Relaxed structures from a DFT study of these cases:
- RuO4 adsorbed on a full inhibitor layer of thiophene (bound by thiophene → C4H4S*; 2.5 per nm²) on bare Ru(0001)
- the reaction RuO4 → RuO3* + O* at a full inhibitor layer of thiophene (bound by thiophene → C4H4S*; 2.5 per nm²) on bare Ru(0001)
- RuO4 adsorbed on a full inhibitor layer of thiophene (bound by thiophene → C4H4S*; 2.5 per nm²), less one molecule per cell, on bare Ru(0001)
- the reaction RuO4 → RuO3* + O* at a full inhibitor layer of thiophene (bound by thiophene → C4H4S*; 2.5 per nm²), less one molecule per cell, on bare Ru(0001)

They can include metastable forms and reference structures, such as a clean host or a free molecule. Learned potentials proposed many of the starting structures, and made any amorphous part.

A slab (C12H12O4Ru101S3), relaxed in r2SCAN+rVV10 with the first 50 atoms held:
132
Lattice="13.485 0 0 -6.7425 11.6784 0 0 0 22.5" pbc="T T F"
Ru 0 1.557 6
Ru 2.697 1.557 6
Ru 5.394 1.557 6
Ru 8.091 1.557 6
Ru 10.788 1.557 6
Ru -1.349 3.893 6
Ru 1.348 3.893 6
Ru 4.045 3.893 6
Ru 6.742 3.893 6
Ru 9.439 3.893 6
Ru -2.697 6.229 6
Ru 0 6.229 6
Ru 2.697 6.229 6
Ru 5.394 6.229 6
Ru 8.091 6.229 6
Ru -4.046 8.564 6
Ru -1.349 8.564 6
Ru 1.348 8.564 6
Ru 4.045 8.564 6
Ru 6.742 8.564 6
Ru -5.394 10.9 6
Ru -2.697 10.9 6
Ru 0 10.9 6
Ru 2.697 10.9 6
Ru 5.394 10.9 6
Ru 1.348 0.779 8.126
Ru 4.045 0.779 8.126
Ru 6.742 0.779 8.126
Ru 9.439 0.779 8.126
Ru 12.136 0.779 8.126
Ru 0 3.114 8.126
Ru 2.697 3.114 8.126
Ru 5.394 3.114 8.126
Ru 8.091 3.114 8.126
Ru 10.788 3.114 8.126
Ru -1.349 5.45 8.126
Ru 1.348 5.45 8.126
Ru 4.045 5.45 8.126
Ru 6.742 5.45 8.126
Ru 9.439 5.45 8.126
Ru -2.697 7.786 8.126
Ru 0 7.786 8.126
Ru 2.697 7.786 8.126
Ru 5.394 7.786 8.126
Ru 8.091 7.786 8.126
Ru -4.046 10.121 8.126
Ru -1.349 10.121 8.126
Ru 1.348 10.121 8.126
Ru 4.045 10.121 8.126
Ru 6.742 10.121 8.126
Ru 0.004 1.558 10.249
Ru 2.701 1.572 10.206
Ru 5.394 1.555 10.247
Ru -1.345 3.898 10.209
Ru -2.704 6.239 10.244
Ru 2.703 6.221 10.242
Ru 5.403 6.229 10.243
Ru 8.085 6.244 10.209
Ru -2.686 10.898 10.228
Ru -0.002 10.902 10.234
Ru 5.377 10.89 10.209
Ru 8.093 1.549 10.252
Ru 10.792 1.555 10.253
Ru 1.37 3.893 10.277
Ru 4.035 3.883 10.254
Ru 6.738 3.903 10.272
Ru 9.438 3.884 10.25
Ru 0.006 6.231 10.253
Ru -4.054 8.545 10.254
Ru -1.351 8.564 10.257
Ru 1.353 8.559 10.255
Ru 4.044 8.574 10.256
Ru 6.746 8.556 10.265
Ru -5.399 10.903 10.26
Ru 2.711 10.893 10.259
Ru 4.097 0.724 12.328
Ru 1.356 0.795 12.305
Ru 6.753 0.77 12.281
Ru 12.148 0.808 12.32
Ru -0.045 3.127 12.291
Ru 8.105 3.084 12.277
Ru 10.802 3.152 12.296
Ru -1.338 5.432 12.274
Ru 9.452 5.426 12.318
Ru 4.051 5.475 12.329
Ru 6.745 5.461 12.324
Ru -0.007 7.799 12.287
Ru 2.712 7.764 12.286
Ru 5.355 7.761 12.289
Ru -4.05 10.101 12.289
Ru -1.311 10.123 12.278
Ru 1.333 10.098 12.332
Ru 6.734 10.141 12.3
Ru 9.409 0.839 12.43
Ru 5.477 3.092 12.393
Ru 1.309 5.47 12.372
Ru -2.634 7.793 12.41
Ru 2.708 3.171 12.491
Ru 8.068 7.863 12.503
Ru 4.011 10.057 12.516
C 2.743 1.564 13.737
O -1.19 4.008 13.828
C 8.163 6.259 13.763
C 5.346 10.955 13.779
H 1.767 1.096 14.163
H 7.225 5.756 14.203
H 6.262 10.417 14.206
S 3.587 4.371 14.322
O 0.995 5.501 14.331
S -4.604 9.125 14.322
S 2.52 10.136 14.326
C 9.253 0.235 14.498
C 11.797 0.504 14.454
C 10.442 1.009 14.548
C 3.911 1.163 14.454
C 5.07 2.018 14.55
C 5.084 3.435 14.489
C 9.372 5.92 14.451
C -2.997 6.837 14.549
C -3.063 8.25 14.488
H 8.378 0.616 15.016
H 5.957 1.553 14.975
H 10.347 2.002 14.983
H 5.889 3.947 15.006
H -2.103 6.428 15.012
H -2.281 8.814 14.988
H 3.887 0.284 15.093
H 12.544 0.97 15.095
H 9.405 5.055 15.111
Ru -0.029 4.32 15.328
O 0.878 2.948 15.768
O -0.982 5.181 16.445

A slab (C12H12O4Ru101S3), relaxed in r2SCAN+rVV10 with the first 50 atoms held:
132
Lattice="13.485 0 0 -6.7425 11.6784 0 0 0 22.5" pbc="T T F"
Ru 0 1.557 6
Ru 2.697 1.557 6
Ru 5.394 1.557 6
Ru 8.091 1.557 6
Ru 10.788 1.557 6
Ru -1.349 3.893 6
Ru 1.348 3.893 6
Ru 4.045 3.893 6
Ru 6.742 3.893 6
Ru 9.439 3.893 6
Ru -2.697 6.229 6
Ru 0 6.229 6
Ru 2.697 6.229 6
Ru 5.394 6.229 6
Ru 8.091 6.229 6
Ru -4.046 8.564 6
Ru -1.349 8.564 6
Ru 1.348 8.564 6
Ru 4.045 8.564 6
Ru 6.742 8.564 6
Ru -5.394 10.9 6
Ru -2.697 10.9 6
Ru 0 10.9 6
Ru 2.697 10.9 6
Ru 5.394 10.9 6
Ru 1.348 0.779 8.126
Ru 4.045 0.779 8.126
Ru 6.742 0.779 8.126
Ru 9.439 0.779 8.126
Ru 12.136 0.779 8.126
Ru 0 3.114 8.126
Ru 2.697 3.114 8.126
Ru 5.394 3.114 8.126
Ru 8.091 3.114 8.126
Ru 10.788 3.114 8.126
Ru -1.349 5.45 8.126
Ru 1.348 5.45 8.126
Ru 4.045 5.45 8.126
Ru 6.742 5.45 8.126
Ru 9.439 5.45 8.126
Ru -2.697 7.786 8.126
Ru 0 7.786 8.126
Ru 2.697 7.786 8.126
Ru 5.394 7.786 8.126
Ru 8.091 7.786 8.126
Ru -4.046 10.121 8.126
Ru -1.349 10.121 8.126
Ru 1.348 10.121 8.126
Ru 4.045 10.121 8.126
Ru 6.742 10.121 8.126
Ru 5.391 1.549 10.243
Ru 8.098 1.545 10.247
Ru 0 1.567 10.242
Ru 2.704 1.575 10.236
Ru 10.795 1.555 10.246
Ru -1.351 3.887 10.244
Ru 6.748 3.9 10.233
Ru 2.709 6.209 10.239
Ru 5.385 6.221 10.25
Ru 8.093 6.235 10.213
Ru -4.057 8.543 10.247
Ru 1.348 8.57 10.244
Ru -5.397 10.895 10.244
Ru -2.682 10.907 10.238
Ru -0.001 10.897 10.226
Ru 5.382 10.892 10.203
Ru 1.369 3.894 10.264
Ru 4.017 3.901 10.257
Ru 9.449 3.891 10.257
Ru -2.711 6.228 10.251
Ru 0.013 6.216 10.27
Ru -1.363 8.562 10.261
Ru 4.045 8.582 10.256
Ru 6.746 8.554 10.259
Ru 2.718 10.896 10.253
Ru 1.353 0.743 12.293
Ru 6.768 0.75 12.271
Ru 12.152 0.835 12.326
Ru -0.065 3.089 12.335
Ru 5.461 3.084 12.28
Ru 8.106 3.094 12.262
Ru 10.818 3.137 12.297
Ru -1.347 5.439 12.315
Ru 6.732 5.434 12.305
Ru -0.029 7.835 12.339
Ru 2.708 7.783 12.295
Ru 5.384 7.778 12.282
Ru -4.058 10.089 12.273
Ru -1.312 10.117 12.267
Ru 1.363 10.115 12.31
Ru 6.721 10.144 12.292
Ru 4.113 0.706 12.417
Ru 9.408 0.846 12.435
Ru 9.476 5.405 12.371
Ru -2.688 7.796 12.376
Ru 1.33 5.447 12.468
Ru 4.135 5.463 12.454
Ru 8.047 7.863 12.478
Ru 4 10.061 12.51
Ru 2.735 3.061 12.617
O 2.739 6.355 13.626
O 1.181 3.789 13.654
C 8.058 6.246 13.72
C 2.693 1.418 13.821
C 5.331 10.966 13.775
H 7.087 5.723 14.126
H 1.666 1.019 14.185
H 6.242 10.427 14.206
S -4.652 9.135 14.301
S 2.512 10.148 14.331
C 5.4 2.879 14.391
S 4.065 4.042 14.353
O -0.03 7.799 14.364
C 9.231 0.245 14.496
C 11.774 0.51 14.455
C 10.42 1.024 14.539
C 5.08 1.471 14.523
C 9.193 5.908 14.518
Ru -0.166 6.026 14.478
C -3.152 8.199 14.504
C 3.788 0.881 14.564
C -3.199 6.807 14.7
H 5.885 0.854 14.922
H 6.278 3.219 14.933
H 8.359 0.626 15.021
H 10.33 2.014 14.983
H -2.333 8.731 14.981
H 12.509 0.967 15.115
H -3.087 11.635 15.12
H 9.173 5.031 15.161
H -2.351 6.371 15.218
O -0.531 4.919 15.689
